Relaxed structures from a DFT study of CCHCHC adsorbed on Ir(111) precovered with 5.8 O per nm²

They can include metastable forms and reference structures, such as a clean host or a free molecule. Learned potentials proposed many of the starting structures, and made any amorphous part.

A slab (C4H2Ir96O6), relaxed in rev-vdW-DF2 with the first 64 atoms held:
108
Lattice="10.9144 0 0 -5.4572 9.4522 0 0 0 27.5" pbc="T T F"
Ir 1.364 0.788 6
Ir 4.093 0.788 6
Ir 6.822 0.788 6
Ir 9.55 0.788 6
Ir 0 3.151 6
Ir 2.729 3.151 6
Ir 5.457 3.151 6
Ir 8.186 3.151 6
Ir -1.364 5.514 6
Ir 1.364 5.514 6
Ir 4.093 5.514 6
Ir 6.822 5.514 6
Ir -2.729 7.877 6
Ir 0 7.877 6
Ir 2.729 7.877 6
Ir 5.457 7.877 6
Ir 0 0 8.228
Ir 2.729 0 8.228
Ir 5.457 0 8.228
Ir 8.186 0 8.228
Ir -1.364 2.363 8.228
Ir 1.364 2.363 8.228
Ir 4.093 2.363 8.228
Ir 6.822 2.363 8.228
Ir -2.729 4.726 8.228
Ir 0 4.726 8.228
Ir 2.729 4.726 8.228
Ir 5.457 4.726 8.228
Ir -4.093 7.089 8.228
Ir -1.364 7.089 8.228
Ir 1.364 7.089 8.228
Ir 4.093 7.089 8.228
Ir 0 1.575 10.456
Ir 2.729 1.575 10.456
Ir 5.457 1.575 10.456
Ir 8.186 1.575 10.456
Ir -1.364 3.938 10.456
Ir 1.364 3.938 10.456
Ir 4.093 3.938 10.456
Ir 6.822 3.938 10.456
Ir -2.729 6.301 10.456
Ir 0 6.301 10.456
Ir 2.729 6.301 10.456
Ir 5.457 6.301 10.456
Ir -4.093 8.665 10.456
Ir -1.364 8.665 10.456
Ir 1.364 8.665 10.456
Ir 4.093 8.665 10.456
Ir 1.364 0.788 12.684
Ir 4.093 0.788 12.684
Ir 6.822 0.788 12.684
Ir 9.55 0.788 12.684
Ir 0 3.151 12.684
Ir 2.729 3.151 12.684
Ir 5.457 3.151 12.684
Ir 8.186 3.151 12.684
Ir -1.364 5.514 12.684
Ir 1.364 5.514 12.684
Ir 4.093 5.514 12.684
Ir 6.822 5.514 12.684
Ir -2.729 7.877 12.684
Ir 0 7.877 12.684
Ir 2.729 7.877 12.684
Ir 5.457 7.877 12.684
Ir -0.001 0.001 14.863
Ir 6.832 2.343 14.89
Ir -1.362 2.378 14.899
Ir 1.37 2.358 14.942
Ir 4.1 2.371 14.888
Ir -0.011 4.712 14.899
Ir 2.731 4.713 14.887
Ir 5.458 4.72 14.935
Ir 8.173 4.727 14.859
Ir -1.348 7.097 14.917
Ir 1.362 7.078 14.948
Ir 4.07 7.093 14.931
Ir 6.818 7.067 14.912
Ir -2.736 9.435 14.912
Ir 0.005 9.449 14.857
Ir 2.736 9.451 14.937
Ir 2.65 1.511 17.143
Ir 0.036 1.605 17.148
Ir 5.506 1.568 17.117
Ir 1.33 3.871 17.14
Ir 6.842 3.924 17.089
Ir -2.735 6.309 17.11
Ir -4.091 8.638 17.09
Ir -1.42 8.638 17.119
Ir 8.18 1.564 17.168
Ir -1.357 3.928 17.224
Ir 5.546 6.246 17.167
Ir 0.003 6.309 17.174
Ir 2.719 6.309 17.2
Ir 1.352 8.645 17.187
Ir 4.058 8.645 17.207
Ir 4.101 3.863 17.254
C 5.461 0.014 18.411
O 9.623 0.821 18.449
C 4.129 2.24 18.414
O 5.533 7.882 18.446
O 8.114 3.156 18.472
O 1.355 5.421 18.453
O 4.126 5.504 18.458
O -1.423 5.582 18.465
C 3.551 1.254 19.271
C -1.156 9.427 19.252
H -1.324 8.662 20.015
H 2.82 1.476 20.052

A slab (C4H2Ir96O6), relaxed in rev-vdW-DF2 with the first 64 atoms held:
108
Lattice="10.9144 0 0 -5.4572 9.4522 0 0 0 27.5" pbc="T T F"
Ir 1.364 0.788 6
Ir 4.093 0.788 6
Ir 6.822 0.788 6
Ir 9.55 0.788 6
Ir 0 3.151 6
Ir 2.729 3.151 6
Ir 5.457 3.151 6
Ir 8.186 3.151 6
Ir -1.364 5.514 6
Ir 1.364 5.514 6
Ir 4.093 5.514 6
Ir 6.822 5.514 6
Ir -2.729 7.877 6
Ir 0 7.877 6
Ir 2.729 7.877 6
Ir 5.457 7.877 6
Ir 0 0 8.228
Ir 2.729 0 8.228
Ir 5.457 0 8.228
Ir 8.186 0 8.228
Ir -1.364 2.363 8.228
Ir 1.364 2.363 8.228
Ir 4.093 2.363 8.228
Ir 6.822 2.363 8.228
Ir -2.729 4.726 8.228
Ir 0 4.726 8.228
Ir 2.729 4.726 8.228
Ir 5.457 4.726 8.228
Ir -4.093 7.089 8.228
Ir -1.364 7.089 8.228
Ir 1.364 7.089 8.228
Ir 4.093 7.089 8.228
Ir 0 1.575 10.456
Ir 2.729 1.575 10.456
Ir 5.457 1.575 10.456
Ir 8.186 1.575 10.456
Ir -1.364 3.938 10.456
Ir 1.364 3.938 10.456
Ir 4.093 3.938 10.456
Ir 6.822 3.938 10.456
Ir -2.729 6.301 10.456
Ir 0 6.301 10.456
Ir 2.729 6.301 10.456
Ir 5.457 6.301 10.456
Ir -4.093 8.665 10.456
Ir -1.364 8.665 10.456
Ir 1.364 8.665 10.456
Ir 4.093 8.665 10.456
Ir 1.364 0.788 12.684
Ir 4.093 0.788 12.684
Ir 6.822 0.788 12.684
Ir 9.55 0.788 12.684
Ir 0 3.151 12.684
Ir 2.729 3.151 12.684
Ir 5.457 3.151 12.684
Ir 8.186 3.151 12.684
Ir -1.364 5.514 12.684
Ir 1.364 5.514 12.684
Ir 4.093 5.514 12.684
Ir 6.822 5.514 12.684
Ir -2.729 7.877 12.684
Ir 0 7.877 12.684
Ir 2.729 7.877 12.684
Ir 5.457 7.877 12.684
Ir 2.736 0.006 14.869
Ir 8.191 0.006 14.872
Ir 4.098 2.346 14.929
Ir -1.355 2.359 14.928
Ir 1.37 2.37 14.872
Ir 6.83 2.382 14.905
Ir -2.73 4.727 14.95
Ir -0.01 4.735 14.852
Ir 2.752 4.735 14.899
Ir 5.453 4.718 14.886
Ir -4.093 7.105 14.9
Ir -1.382 7.075 14.894
Ir 1.367 7.09 14.925
Ir 4.115 7.078 14.896
Ir 5.456 9.438 14.925
Ir 0.016 9.451 14.947
Ir -0.035 1.552 17.113
Ir 2.704 1.552 17.105
Ir 8.247 1.597 17.145
Ir 1.345 3.928 17.083
Ir -0.028 6.298 17.114
Ir 5.464 6.309 17.119
Ir 4.103 8.63 17.118
Ir -1.329 8.65 17.125
Ir 5.382 1.528 17.188
Ir -1.357 3.892 17.195
Ir 6.842 3.935 17.208
Ir -2.716 6.288 17.185
Ir 2.748 6.271 17.159
Ir 1.342 8.607 17.207
Ir -4.15 8.669 17.219
Ir 4.015 3.93 17.263
O 6.883 0.813 18.417
C 0.023 4.693 18.433
O -2.665 7.911 18.448
O 1.342 0.862 18.468
O 5.445 3.115 18.471
C 2.584 4.67 18.49
O 6.781 5.547 18.471
O 2.778 7.877 18.476
C 0.597 4.905 19.746
C 1.975 4.877 19.784
H -0.02 5.162 20.61
H 2.56 5.111 20.677

A slab (C4H2Ir96O6), relaxed in rev-vdW-DF2 with the first 64 atoms held:
108
Lattice="10.9144 0 0 -5.4572 9.4522 0 0 0 27.5" pbc="T T F"
Ir 1.364 0.788 6
Ir 4.093 0.788 6
Ir 6.822 0.788 6
Ir 9.55 0.788 6
Ir 0 3.151 6
Ir 2.729 3.151 6
Ir 5.457 3.151 6
Ir 8.186 3.151 6
Ir -1.364 5.514 6
Ir 1.364 5.514 6
Ir 4.093 5.514 6
Ir 6.822 5.514 6
Ir -2.729 7.877 6
Ir 0 7.877 6
Ir 2.729 7.877 6
Ir 5.457 7.877 6
Ir 0 0 8.228
Ir 2.729 0 8.228
Ir 5.457 0 8.228
Ir 8.186 0 8.228
Ir -1.364 2.363 8.228
Ir 1.364 2.363 8.228
Ir 4.093 2.363 8.228
Ir 6.822 2.363 8.228
Ir -2.729 4.726 8.228
Ir 0 4.726 8.228
Ir 2.729 4.726 8.228
Ir 5.457 4.726 8.228
Ir -4.093 7.089 8.228
Ir -1.364 7.089 8.228
Ir 1.364 7.089 8.228
Ir 4.093 7.089 8.228
Ir 0 1.575 10.456
Ir 2.729 1.575 10.456
Ir 5.457 1.575 10.456
Ir 8.186 1.575 10.456
Ir -1.364 3.938 10.456
Ir 1.364 3.938 10.456
Ir 4.093 3.938 10.456
Ir 6.822 3.938 10.456
Ir -2.729 6.301 10.456
Ir 0 6.301 10.456
Ir 2.729 6.301 10.456
Ir 5.457 6.301 10.456
Ir -4.093 8.665 10.456
Ir -1.364 8.665 10.456
Ir 1.364 8.665 10.456
Ir 4.093 8.665 10.456
Ir 1.364 0.788 12.684
Ir 4.093 0.788 12.684
Ir 6.822 0.788 12.684
Ir 9.55 0.788 12.684
Ir 0 3.151 12.684
Ir 2.729 3.151 12.684
Ir 5.457 3.151 12.684
Ir 8.186 3.151 12.684
Ir -1.364 5.514 12.684
Ir 1.364 5.514 12.684
Ir 4.093 5.514 12.684
Ir 6.822 5.514 12.684
Ir -2.729 7.877 12.684
Ir 0 7.877 12.684
Ir 2.729 7.877 12.684
Ir 5.457 7.877 12.684
Ir 10.895 0.005 14.922
Ir -1.367 2.373 14.898
Ir 1.383 2.351 14.885
Ir 4.096 2.379 14.877
Ir 6.811 2.354 14.873
Ir -2.725 4.72 14.896
Ir -0.005 4.722 14.893
Ir 2.721 4.731 14.949
Ir 5.463 4.728 14.945
Ir -1.365 7.107 14.893
Ir 1.369 7.079 14.944
Ir 4.088 7.083 14.867
Ir 6.817 7.063 14.914
Ir -2.74 9.438 14.903
Ir 0.022 9.442 14.875
Ir 2.74 9.448 14.935
Ir 2.682 1.513 17.116
Ir 0.028 1.556 17.115
Ir 5.495 1.585 17.118
Ir 8.184 1.582 17.102
Ir 1.355 3.912 17.103
Ir 6.844 3.914 17.103
Ir -2.722 6.322 17.121
Ir -0.015 6.296 17.106
Ir -1.43 8.639 17.119
Ir -4.104 8.652 17.077
Ir 4.075 3.882 17.238
Ir 2.673 6.248 17.212
Ir 5.523 6.262 17.212
Ir 1.327 8.662 17.239
Ir 4.104 8.732 17.211
Ir -1.37 3.928 17.308
C 5.404 0.05 18.411
C 4.117 2.27 18.409
O 0.113 3.068 18.49
O 8.081 3.073 18.5
O 4.105 5.486 18.48
O -1.366 5.646 18.491
O 2.727 7.87 18.477
O 5.547 7.916 18.474
C 4.253 0.008 19.257
C 3.508 1.292 19.255
H 2.765 1.525 20.021
H -1.372 8.702 20.026

A slab (C4H2Ir96O6), relaxed in rev-vdW-DF2 with the first 64 atoms held:
108
Lattice="10.9144 0 0 -5.4572 9.4522 0 0 0 27.5" pbc="T T F"
Ir 1.364 0.788 6
Ir 4.093 0.788 6
Ir 6.822 0.788 6
Ir 9.55 0.788 6
Ir 0 3.151 6
Ir 2.729 3.151 6
Ir 5.457 3.151 6
Ir 8.186 3.151 6
Ir -1.364 5.514 6
Ir 1.364 5.514 6
Ir 4.093 5.514 6
Ir 6.822 5.514 6
Ir -2.729 7.877 6
Ir 0 7.877 6
Ir 2.729 7.877 6
Ir 5.457 7.877 6
Ir 0 0 8.228
Ir 2.729 0 8.228
Ir 5.457 0 8.228
Ir 8.186 0 8.228
Ir -1.364 2.363 8.228
Ir 1.364 2.363 8.228
Ir 4.093 2.363 8.228
Ir 6.822 2.363 8.228
Ir -2.729 4.726 8.228
Ir 0 4.726 8.228
Ir 2.729 4.726 8.228
Ir 5.457 4.726 8.228
Ir -4.093 7.089 8.228
Ir -1.364 7.089 8.228
Ir 1.364 7.089 8.228
Ir 4.093 7.089 8.228
Ir 0 1.575 10.456
Ir 2.729 1.575 10.456
Ir 5.457 1.575 10.456
Ir 8.186 1.575 10.456
Ir -1.364 3.938 10.456
Ir 1.364 3.938 10.456
Ir 4.093 3.938 10.456
Ir 6.822 3.938 10.456
Ir -2.729 6.301 10.456
Ir 0 6.301 10.456
Ir 2.729 6.301 10.456
Ir 5.457 6.301 10.456
Ir -4.093 8.665 10.456
Ir -1.364 8.665 10.456
Ir 1.364 8.665 10.456
Ir 4.093 8.665 10.456
Ir 1.364 0.788 12.684
Ir 4.093 0.788 12.684
Ir 6.822 0.788 12.684
Ir 9.55 0.788 12.684
Ir 0 3.151 12.684
Ir 2.729 3.151 12.684
Ir 5.457 3.151 12.684
Ir 8.186 3.151 12.684
Ir -1.364 5.514 12.684
Ir 1.364 5.514 12.684
Ir 4.093 5.514 12.684
Ir 6.822 5.514 12.684
Ir -2.729 7.877 12.684
Ir 0 7.877 12.684
Ir 2.729 7.877 12.684
Ir 5.457 7.877 12.684
Ir -0.001 0.002 14.864
Ir 5.466 0.005 14.868
Ir 8.173 0.001 14.925
Ir 1.37 2.345 14.918
Ir -1.343 2.365 14.922
Ir 4.08 2.372 14.914
Ir 6.833 2.365 14.94
Ir -2.718 4.724 14.885
Ir -0.022 4.74 14.912
Ir 2.736 4.726 14.853
Ir 5.466 4.708 14.914
Ir -4.086 7.108 14.901
Ir -1.377 7.093 14.917
Ir 1.373 7.073 14.896
Ir 4.122 7.08 14.905
Ir -2.708 9.446 14.902
Ir 5.46 1.61 17.121
Ir 1.385 3.943 17.092
Ir -2.754 6.335 17.114
Ir 2.788 6.33 17.126
Ir 5.471 6.353 17.113
Ir -4.085 8.646 17.133
Ir 1.378 8.649 17.123
Ir 4.074 8.59 17.111
Ir 8.11 1.526 17.19
Ir 0.023 1.554 17.179
Ir 2.738 1.594 17.176
Ir 4.083 3.948 17.182
Ir 6.775 3.928 17.207
Ir 0.004 6.3 17.163
Ir -1.358 8.608 17.203
Ir -1.303 3.965 17.264
O 9.524 0.696 18.419
O 4.152 0.821 18.442
C 2.708 4.727 18.437
O 1.38 0.715 18.467
O 8.176 3.13 18.475
C 0.136 4.7 18.49
O 6.806 5.575 18.454
O 0.09 7.891 18.492
C 2.129 4.954 19.744
C 0.75 4.921 19.78
H 2.744 5.215 20.609
H 0.166 5.155 20.674

A slab (C4H2Ir96O6), relaxed in rev-vdW-DF2 with the first 64 atoms held:
108
Lattice="10.9144 0 0 -5.4572 9.4522 0 0 0 27.5" pbc="T T F"
Ir 1.364 0.788 6
Ir 4.093 0.788 6
Ir 6.822 0.788 6
Ir 9.55 0.788 6
Ir 0 3.151 6
Ir 2.729 3.151 6
Ir 5.457 3.151 6
Ir 8.186 3.151 6
Ir -1.364 5.514 6
Ir 1.364 5.514 6
Ir 4.093 5.514 6
Ir 6.822 5.514 6
Ir -2.729 7.877 6
Ir 0 7.877 6
Ir 2.729 7.877 6
Ir 5.457 7.877 6
Ir 0 0 8.228
Ir 2.729 0 8.228
Ir 5.457 0 8.228
Ir 8.186 0 8.228
Ir -1.364 2.363 8.228
Ir 1.364 2.363 8.228
Ir 4.093 2.363 8.228
Ir 6.822 2.363 8.228
Ir -2.729 4.726 8.228
Ir 0 4.726 8.228
Ir 2.729 4.726 8.228
Ir 5.457 4.726 8.228
Ir -4.093 7.089 8.228
Ir -1.364 7.089 8.228
Ir 1.364 7.089 8.228
Ir 4.093 7.089 8.228
Ir 0 1.575 10.456
Ir 2.729 1.575 10.456
Ir 5.457 1.575 10.456
Ir 8.186 1.575 10.456
Ir -1.364 3.938 10.456
Ir 1.364 3.938 10.456
Ir 4.093 3.938 10.456
Ir 6.822 3.938 10.456
Ir -2.729 6.301 10.456
Ir 0 6.301 10.456
Ir 2.729 6.301 10.456
Ir 5.457 6.301 10.456
Ir -4.093 8.665 10.456
Ir -1.364 8.665 10.456
Ir 1.364 8.665 10.456
Ir 4.093 8.665 10.456
Ir 1.364 0.788 12.684
Ir 4.093 0.788 12.684
Ir 6.822 0.788 12.684
Ir 9.55 0.788 12.684
Ir 0 3.151 12.684
Ir 2.729 3.151 12.684
Ir 5.457 3.151 12.684
Ir 8.186 3.151 12.684
Ir -1.364 5.514 12.684
Ir 1.364 5.514 12.684
Ir 4.093 5.514 12.684
Ir 6.822 5.514 12.684
Ir -2.729 7.877 12.684
Ir 0 7.877 12.684
Ir 2.729 7.877 12.684
Ir 5.457 7.877 12.684
Ir -0.002 0.009 14.896
Ir 5.461 0.002 14.857
Ir 8.169 0.008 14.906
Ir 1.375 2.354 14.95
Ir 4.099 2.376 14.891
Ir 6.837 2.364 14.914
Ir 9.551 2.358 14.868
Ir -2.716 4.715 14.892
Ir -0.012 4.715 14.902
Ir 2.717 4.704 14.921
Ir 5.465 4.702 14.92
Ir -1.36 7.091 14.925
Ir 1.377 7.09 14.913
Ir 4.093 7.075 14.923
Ir 6.805 7.076 14.901
Ir -2.722 9.451 14.889
Ir 2.694 1.5 17.142
Ir 5.505 1.568 17.126
Ir -2.681 6.33 17.117
Ir -0.051 6.302 17.111
Ir -4.099 8.643 17.06
Ir -1.425 8.61 17.14
Ir 4.076 8.639 17.095
Ir 0.042 1.504 17.213
Ir 8.186 1.536 17.191
Ir 1.375 3.918 17.17
Ir 6.844 3.91 17.158
Ir -1.356 3.952 17.216
Ir 2.729 6.37 17.18
Ir 5.442 6.354 17.164
Ir 1.34 8.651 17.17
Ir 4.089 3.873 17.258
C 5.456 0.013 18.414
C 4.139 2.25 18.428
O 1.322 5.573 18.422
O 6.869 5.578 18.409
O 9.559 0.669 18.469
O 0.046 3.11 18.472
O 8.173 3.129 18.485
O 4.089 5.54 18.474
C 3.557 1.264 19.282
C -1.152 9.437 19.268
H -1.316 8.677 20.036
H 2.82 1.486 20.058
